Relaxed surfaces of PdAu5Zn2Mg2Al2 (P-3m1)

Miller indices refer to the conventional cell with roughly a = 4.5 Å, c = 11.0 Å. A slab's termination, or an adsorbate's site, needn't be the most stable one. Unless it was free, the lattice is the bulk crystal's, which may come from another functional.

A (01-14) slab (8 Al, 20 Au, 8 Mg, 4 Pd and 8 Zn atoms), relaxed in RPBE with the first 24 atoms held:
48
Lattice="4.5735 0 0 0 19.4259 0 0 0 21.38" pbc="T T F"
Au 2.287 6.483 9.544
Mg 0 8.111 9.53
Au 2.287 9.786 9.452
Al 0 11.388 9.474
Au 2.287 12.987 9.503
Zn 0 14.622 9.48
Pd 2.287 16.196 9.544
Al 0 1.577 9.614
Au 2.287 3.18 9.636
Mg 0 4.854 9.558
Zn 0 17.769 9.608
Au 2.287 19.404 9.585
Au 0 13.016 11.744
Pd 0 0 11.836
Au 0 9.713 11.836
Mg 2.287 11.342 11.822
Al 2.287 14.619 11.766
Au 0 16.217 11.795
Zn 2.287 17.852 11.772
Zn 2.287 1.574 11.9
Au 0 3.209 11.877
Al 2.287 4.807 11.906
Au 0 6.41 11.928
Mg 2.287 8.084 11.85
Zn 2.287 11.508 7.031
Mg 2.287 1.46 7.111
Mg 2.287 4.889 7.119
Au 0 6.74 7.099
Au 0 9.876 7.207
Zn 2.287 14.58 7.223
Au 0 19.166 7.218
Al 2.287 8.165 7.272
Au 0 16.139 7.263
Au 0 3.087 7.355
Pd 0 12.938 7.448
Al 2.287 17.697 7.389
Pd 2.287 3.257 13.932
Au 2.287 13.109 14.025
Al 0 17.924 13.991
Au 2.287 0.056 14.117
Al 0 8.031 14.108
Zn 0 1.616 14.157
Au 2.287 6.32 14.173
Au 2.287 16.456 14.162
Zn 0 4.688 14.349
Au 2.287 9.456 14.281
Mg 0 11.307 14.261
Mg 0 14.735 14.269

A (01-14) slab (8 Al, 20 Au, 8 Mg, 4 Pd and 8 Zn atoms), relaxed in RPBE with the first 24 atoms held:
48
Lattice="4.5735 0 0 0 19.4259 0 0 0 21.38" pbc="T T F"
Au 0 6.74 5.849
Zn 2.287 11.508 5.781
Mg 2.287 1.46 5.861
Mg 2.287 4.889 5.869
Al 2.287 8.165 6.022
Au 0 9.876 5.957
Zn 2.287 14.58 5.973
Au 0 16.139 6.013
Au 0 19.166 5.968
Au 0 3.087 6.105
Al 2.287 17.697 6.139
Pd 0 12.938 6.198
Au 2.287 9.786 8.202
Al 0 11.388 8.224
Zn 0 14.622 8.23
Mg 0 4.854 8.308
Au 2.287 6.483 8.294
Mg 0 8.111 8.28
Au 2.287 12.987 8.253
Pd 2.287 16.196 8.294
Au 2.287 19.404 8.335
Al 0 1.577 8.364
Au 2.287 3.18 8.386
Zn 0 17.769 8.358
Pd 0 19.369 10.434
Au 0 9.831 10.481
Au 0 16.197 10.52
Zn 2.287 17.831 10.532
Au 0 3.131 10.584
Al 2.287 4.817 10.604
Au 0 6.434 10.631
Mg 2.287 8.121 10.612
Au 0 13.079 10.617
Al 2.287 14.725 10.576
Zn 2.287 1.457 10.676
Mg 2.287 11.391 10.705
Pd 2.287 3.249 12.612
Al 0 17.97 12.718
Al 0 8.071 12.808
Au 2.287 13.194 12.839
Au 2.287 0.057 12.948
Zn 0 1.576 12.876
Au 2.287 6.309 12.871
Zn 0 4.683 13.016
Mg 0 11.311 13.043
Au 2.287 16.5 12.978
Au 2.287 9.453 13.059
Mg 0 14.804 13.083

A (01-14) slab with CO added as an adsorbate (16 Al, 40 Au, 1 C, 16 Mg, 1 O, 8 Pd and 16 Zn atoms), relaxed in RPBE with the first 48 atoms held:
98
Lattice="9.1471 0 0 0 19.4259 0 0 0 21.38" pbc="T T F"
Au 0 6.74 5.849
Au 4.574 6.74 5.849
Zn 2.287 11.508 5.781
Zn 6.86 11.508 5.781
Mg 2.287 1.46 5.861
Mg 6.86 1.46 5.861
Mg 2.287 4.889 5.869
Mg 6.86 4.889 5.869
Al 2.287 8.165 6.022
Al 6.86 8.165 6.022
Au 0 9.876 5.957
Au 4.574 9.876 5.957
Zn 2.287 14.58 5.973
Zn 6.86 14.58 5.973
Au 0 16.139 6.013
Au 4.574 16.139 6.013
Au 0 19.166 5.968
Au 4.574 19.166 5.968
Au 0 3.087 6.105
Au 4.574 3.087 6.105
Al 2.287 17.697 6.139
Al 6.86 17.697 6.139
Pd 0 12.938 6.198
Pd 4.574 12.938 6.198
Au 2.287 9.786 8.202
Au 6.86 9.786 8.202
Al 0 11.388 8.224
Al 4.574 11.388 8.224
Zn 0 14.622 8.23
Zn 4.574 14.622 8.23
Mg 0 4.854 8.308
Mg 4.574 4.854 8.308
Au 2.287 6.483 8.294
Au 6.86 6.483 8.294
Mg 0 8.111 8.28
Mg 4.574 8.111 8.28
Au 2.287 12.987 8.253
Au 6.86 12.987 8.253
Pd 2.287 16.196 8.294
Pd 6.86 16.196 8.294
Au 2.287 19.404 8.335
Au 6.86 19.404 8.335
Al 0 1.577 8.364
Al 4.574 1.577 8.364
Au 2.287 3.18 8.386
Au 6.86 3.18 8.386
Zn 0 17.769 8.358
Zn 4.574 17.769 8.358
Pd 0.03 19.374 10.431
Pd 4.543 19.374 10.431
Au 4.575 9.827 10.51
Au 9.146 9.827 10.51
Au 4.591 16.164 10.525
Au 9.129 16.164 10.525
Zn 2.287 17.776 10.481
Zn 6.86 17.832 10.527
Au 0.057 3.181 10.636
Au 4.517 3.18 10.636
Al 6.86 4.805 10.59
Au 0.003 6.427 10.627
Au 4.571 6.426 10.628
Mg 2.287 8.124 10.597
Mg 6.86 8.116 10.612
Au -0.001 13.071 10.583
Au 4.574 13.071 10.583
Al 2.287 14.677 10.575
Al 6.86 14.675 10.589
Zn 6.86 1.485 10.653
Zn 2.287 1.561 10.722
Al 2.287 4.763 10.681
Mg 2.287 11.396 10.703
Mg 6.86 11.39 10.692
Pd 6.86 3.261 12.597
Al 4.584 17.908 12.693
Al 9.137 17.908 12.693
Zn 4.615 1.51 12.782
Zn 9.106 1.51 12.782
Au 2.287 6.385 12.849
Al 4.575 8.095 12.799
Al 9.146 8.095 12.799
Au 2.287 19.318 12.779
Au 6.86 6.355 12.888
Au 6.86 13.118 12.873
Au 2.287 13.156 12.875
Au 2.287 16.343 12.905
Au 6.86 19.422 12.903
Pd 2.286 3.303 12.996
Zn 4.628 4.751 12.995
Zn 9.092 4.751 12.995
Au 2.287 9.491 13.04
Au 6.861 9.499 13.04
Au 6.86 16.427 12.963
Mg 0.007 11.321 13.056
Mg 4.567 11.321 13.056
Mg 4.599 14.735 13.093
Mg 9.122 14.735 13.093
C 2.286 2.984 14.926
O 2.286 2.898 16.077

A (01-14) slab with CO added as an adsorbate (16 Al, 40 Au, 1 C, 16 Mg, 1 O, 8 Pd and 16 Zn atoms), relaxed in RPBE with the first 48 atoms held:
98
Lattice="9.1471 0 0 0 19.4259 0 0 0 21.38" pbc="T T F"
Au 0 6.74 5.849
Au 4.574 6.74 5.849
Zn 2.287 11.508 5.781
Zn 6.86 11.508 5.781
Mg 2.287 1.46 5.861
Mg 6.86 1.46 5.861
Mg 2.287 4.889 5.869
Mg 6.86 4.889 5.869
Al 2.287 8.165 6.022
Al 6.86 8.165 6.022
Au 0 9.876 5.957
Au 4.574 9.876 5.957
Zn 2.287 14.58 5.973
Zn 6.86 14.58 5.973
Au 0 16.139 6.013
Au 4.574 16.139 6.013
Au 0 19.166 5.968
Au 4.574 19.166 5.968
Au 0 3.087 6.105
Au 4.574 3.087 6.105
Al 2.287 17.697 6.139
Al 6.86 17.697 6.139
Pd 0 12.938 6.198
Pd 4.574 12.938 6.198
Au 2.287 9.786 8.202
Au 6.86 9.786 8.202
Al 0 11.388 8.224
Al 4.574 11.388 8.224
Zn 0 14.622 8.23
Zn 4.574 14.622 8.23
Mg 0 4.854 8.308
Mg 4.574 4.854 8.308
Au 2.287 6.483 8.294
Au 6.86 6.483 8.294
Mg 0 8.111 8.28
Mg 4.574 8.111 8.28
Au 2.287 12.987 8.253
Au 6.86 12.987 8.253
Pd 2.287 16.196 8.294
Pd 6.86 16.196 8.294
Au 2.287 19.404 8.335
Au 6.86 19.404 8.335
Al 0 1.577 8.364
Al 4.574 1.577 8.364
Au 2.287 3.18 8.386
Au 6.86 3.18 8.386
Zn 0 17.769 8.358
Zn 4.574 17.769 8.358
Pd 0 19.38 10.447
Pd 4.573 19.38 10.441
Au 4.573 9.824 10.51
Al 2.284 14.707 10.541
Al 6.862 14.707 10.54
Au 0 16.183 10.513
Au 4.573 16.188 10.527
Zn 2.285 17.835 10.539
Zn 6.861 17.835 10.539
Au 0 3.146 10.582
Au 4.573 3.151 10.583
Al 2.283 4.785 10.609
Al 6.864 4.785 10.609
Mg 2.291 8.091 10.608
Mg 6.856 8.091 10.607
Au -0.001 9.809 10.551
Au 4.573 13.073 10.578
Zn 2.289 1.487 10.655
Zn 6.858 1.487 10.655
Au 0 6.402 10.652
Au 4.573 6.389 10.653
Mg 2.282 11.385 10.709
Mg 6.865 11.385 10.71
Au 0 13.066 10.659
Pd 2.284 3.235 12.639
Pd 6.862 3.235 12.639
Al 0 17.982 12.716
Al 4.573 17.986 12.715
Al 0 8.035 12.817
Al 4.573 8.016 12.818
Au 2.303 13.222 12.819
Au 6.843 13.224 12.818
Au 2.288 0.073 12.911
Au 6.859 0.073 12.911
Zn 0 1.603 12.892
Zn 4.573 1.606 12.896
Au 2.286 6.273 12.877
Au 6.861 6.273 12.877
Au 2.309 9.429 13.032
Au 6.836 9.429 13.031
Mg 4.573 11.326 13.033
Au 2.286 16.503 12.981
Au 6.86 16.503 12.981
Zn 0 4.643 13.065
Zn 4.573 4.636 13.069
Mg 0.002 11.313 13.093
Mg 0 14.823 13.073
Mg 4.573 14.818 13.087
C 9.117 11.335 15.396
O 9.094 11.334 16.54

A (01-14) slab (16 Al, 40 Au, 16 Mg, 8 Pd and 16 Zn atoms), relaxed in RPBE with the first 48 atoms held:
96
Lattice="9.1471 0 0 0 19.4259 0 0 0 21.38" pbc="T T F"
Au 0 6.74 5.849
Au 4.574 6.74 5.849
Zn 2.287 11.508 5.781
Zn 6.86 11.508 5.781
Mg 2.287 1.46 5.861
Mg 6.86 1.46 5.861
Mg 2.287 4.889 5.869
Mg 6.86 4.889 5.869
Al 2.287 8.165 6.022
Al 6.86 8.165 6.022
Au 0 9.876 5.957
Au 4.574 9.876 5.957
Zn 2.287 14.58 5.973
Zn 6.86 14.58 5.973
Au 0 16.139 6.013
Au 4.574 16.139 6.013
Au 0 19.166 5.968
Au 4.574 19.166 5.968
Au 0 3.087 6.105
Au 4.574 3.087 6.105
Al 2.287 17.697 6.139
Al 6.86 17.697 6.139
Pd 0 12.938 6.198
Pd 4.574 12.938 6.198
Au 2.287 9.786 8.202
Au 6.86 9.786 8.202
Al 0 11.388 8.224
Al 4.574 11.388 8.224
Zn 0 14.622 8.23
Zn 4.574 14.622 8.23
Mg 0 4.854 8.308
Mg 4.574 4.854 8.308
Au 2.287 6.483 8.294
Au 6.86 6.483 8.294
Mg 0 8.111 8.28
Mg 4.574 8.111 8.28
Au 2.287 12.987 8.253
Au 6.86 12.987 8.253
Pd 2.287 16.196 8.294
Pd 6.86 16.196 8.294
Au 2.287 19.404 8.335
Au 6.86 19.404 8.335
Al 0 1.577 8.364
Al 4.574 1.577 8.364
Au 2.287 3.18 8.386
Au 6.86 3.18 8.386
Zn 0 17.769 8.358
Zn 4.574 17.769 8.358
Pd 0.002 19.385 10.443
Pd 4.572 19.386 10.443
Au 0 9.815 10.51
Au 4.573 9.815 10.51
Au 4.576 16.181 10.524
Au 9.144 16.181 10.524
Zn 2.287 17.836 10.529
Zn 6.86 17.837 10.53
Au 0.004 3.155 10.585
Au 4.569 3.155 10.585
Al 2.287 4.791 10.61
Al 6.86 4.786 10.615
Mg 2.287 8.094 10.62
Mg 6.86 8.094 10.618
Au 0 13.069 10.573
Au 4.574 13.069 10.573
Al 2.287 14.702 10.575
Al 6.86 14.699 10.586
Zn 2.287 1.486 10.666
Zn 6.86 1.489 10.66
Au -0.001 6.394 10.661
Au 4.574 6.394 10.661
Mg 2.287 11.383 10.703
Mg 6.86 11.382 10.697
Pd 2.286 3.246 12.638
Pd 6.86 3.235 12.643
Al 0.002 17.97 12.71
Al 4.572 17.97 12.71
Al 4.578 8.057 12.812
Al 9.143 8.056 12.812
Au 2.287 13.178 12.846
Au 2.287 0.042 12.907
Au 6.86 0.054 12.904
Zn 0.002 1.594 12.885
Zn 4.571 1.594 12.885
Au 2.287 6.279 12.881
Au 6.86 6.285 12.88
Au 6.86 13.148 12.853
Au 2.287 16.454 12.937
Au 6.86 16.478 12.95
Au 2.287 9.448 13.049
Au 6.861 9.472 13.038
Mg 0.01 11.317 13.044
Mg 4.564 11.317 13.044
Zn 4.575 4.645 13.069
Zn 9.145 4.646 13.069
Mg 4.584 14.776 13.073
Mg 9.137 14.775 13.073
